Relaxed structures: Li2ZnGeS4

In Li2ZnGeS4, every S atom was replaced by O, Se or Te. Each began in the structure of Li2ZnGeS4, and the atoms and the lattice relaxed within its symmetry.

Li2ZnGeS4 (I-42m), relaxed in PBEsol (VASP):
{"group": "I-42m", "cell": {"a": 5.239, "c": 11.304}, "sites": [["Ge", "2b", 0, 0, 0.5], ["Li", "4d", 0, 0.5, 0.25], ["S", "8i", 0.2408, 0.2408, 0.3816], ["Zn", "2a", 0, 0, 0]]}

Li2ZnGeO4 (I-42m), relaxed in PBEsol (VASP):
{"group": "I-42m", "cell": {"a": 4.395, "c": 8.875}, "sites": [["Ge", "2b", 0, 0, 0.5], ["Li", "4d", 0, 0.5, 0.25], ["O", "8i", 0.2303, 0.2303, 0.6182], ["Zn", "2a", 0, 0, 0]]}

Li2ZnGeO4 (I-42m), relaxed in r2SCAN (VASP):
{"group": "I-42m", "cell": {"a": 4.406, "c": 8.764}, "sites": [["Ge", "2b", 0, 0, 0.5], ["Li", "4d", 0, 0.5, 0.25], ["O", "8i", 0.2298, 0.2298, 0.3814], ["Zn", "2a", 0, 0, 0]]}

Li2ZnGeSe4 (I-42m), relaxed in HSE06 (VASP):
{"group": "I-42m", "cell": {"a": 5.573, "c": 11.908}, "sites": [["Ge", "2b", 0, 0, 0.5], ["Li", "4d", 0, 0.5, 0.25], ["Se", "8i", 0.2401, 0.2401, 0.3804], ["Zn", "2a", 0, 0, 0]]}

Li2ZnGeSe4 (I-42m), relaxed in PBEsol (VASP):
{"group": "I-42m", "cell": {"a": 5.532, "c": 11.852}, "sites": [["Ge", "2b", 0, 0, 0.5], ["Li", "4d", 0, 0.5, 0.25], ["Se", "8i", 0.243, 0.243, 0.3795], ["Zn", "2a", 0, 0, 0]]}

Li2ZnGeTe4 (I-42m), relaxed in PBEsol (VASP):
{"group": "I-42m", "cell": {"a": 6.007, "c": 12.743}, "sites": [["Ge", "2b", 0, 0, 0.5], ["Li", "4d", 0, 0.5, 0.25], ["Te", "8i", 0.2464, 0.2464, 0.378], ["Zn", "2a", 0, 0, 0]]}

Li2ZnGeSe4 (I-42m), held on the lattice of Li2ZnGeS4, relaxed in HSE06 (VASP):
{"group": "I-42m", "cell": {"a": 5.286, "c": 11.325}, "sites": [["Ge", "2b", 0, 0, 0.5], ["Li", "4d", 0, 0.5, 0.25], ["Se", "8i", 0.2432, 0.2432, 0.3742], ["Zn", "2a", 0, 0, 0]]}

Li2ZnGeSe4 (started in I-42m), held on the lattice of Li2ZnGeS4, relaxed in PBEsol (VASP):
{"group": "Fmm2", "cell": {"a": 7.406, "b": 7.409, "c": 11.309}, "sites": [["Ge", "4a", 0, 0, 0.25], ["Li", "8b", 0.25, 0.25, 0.4999], ["Se", "8c", 0, 0.2457, 0.1233], ["Se", "8d", 0.2457, 0, 0.3767], ["Zn", "4a", 0, 0, 0.7499]]}

Li2ZnGeSe4 (I-42m), held on the lattice of Li2ZnGeS4, relaxed in r2SCAN (VASP):
{"group": "I-42m", "cell": {"a": 5.272, "c": 11.315}, "sites": [["Ge", "2a", 0, 0, 0], ["Li", "4d", 0, 0.5, 0.25], ["Se", "8i", 0.2445, 0.2445, 0.1258], ["Zn", "2b", 0, 0, 0.5]]}
